Relaxed structures: Y3TlZnP4

Biaxial strain was applied to Y3TlZnP4 in the (001) plane. Positive strain is tensile. Indices refer to the conventional cell of the ordered crystal (P-43m). The atoms and the rest of the lattice relaxed, so that the only stress is the imposed one.

Y3TlZnP4 (P-43m), -1.6% biaxial strain in the (001) plane, relaxed in PBE:
{"group": "P-42m", "cell": {"a": 6.384, "c": 6.592}, "sites": [["P", "4n", 0.223, 0.223, 0.7764], ["Tl", "1b", 0.5, 0.5, 0.5], ["Y", "1c", 0, 0, 0.5], ["Y", "2e", 0, 0.5, 0], ["Zn", "1a", 0, 0, 0]]}

Y3TlZnP4 (P-43m), -0.8% biaxial strain in the (001) plane, relaxed in PBE:
{"group": "P-42m", "cell": {"a": 6.436, "c": 6.54}, "sites": [["P", "4n", 0.2225, 0.2225, 0.7772], ["Tl", "1b", 0.5, 0.5, 0.5], ["Y", "1c", 0, 0, 0.5], ["Y", "2e", 0, 0.5, 0], ["Zn", "1a", 0, 0, 0]]}

Y3TlZnP4 (P-43m), +0.8% biaxial strain in the (001) plane, relaxed in PBE:
{"group": "P-42m", "cell": {"a": 6.54, "c": 6.437}, "sites": [["P", "4n", 0.2216, 0.2216, 0.7787], ["Tl", "1b", 0.5, 0.5, 0.5], ["Y", "1c", 0, 0, 0.5], ["Y", "2e", 0, 0.5, 0], ["Zn", "1a", 0, 0, 0]]}

Y3TlZnP4 (P-43m), +1.6% biaxial strain in the (001) plane, relaxed in PBE:
{"group": "P-42m", "cell": {"a": 6.592, "c": 6.386}, "sites": [["P", "4n", 0.2211, 0.2211, 0.7796], ["Tl", "1b", 0.5, 0.5, 0.5], ["Y", "1c", 0, 0, 0.5], ["Y", "2e", 0, 0.5, 0], ["Zn", "1a", 0, 0, 0]]}

Y3TlZnP4 (P-43m), +1.6% biaxial strain in the (001) plane, other dimensions held, relaxed in PBE:
{"group": "P-42m", "cell": {"a": 6.592, "c": 6.488}, "sites": [["P", "4n", 0.22, 0.22, 0.7804], ["Tl", "1b", 0.5, 0.5, 0.5], ["Y", "1c", 0, 0, 0.5], ["Y", "2e", 0, 0.5, 0], ["Zn", "1a", 0, 0, 0]]}
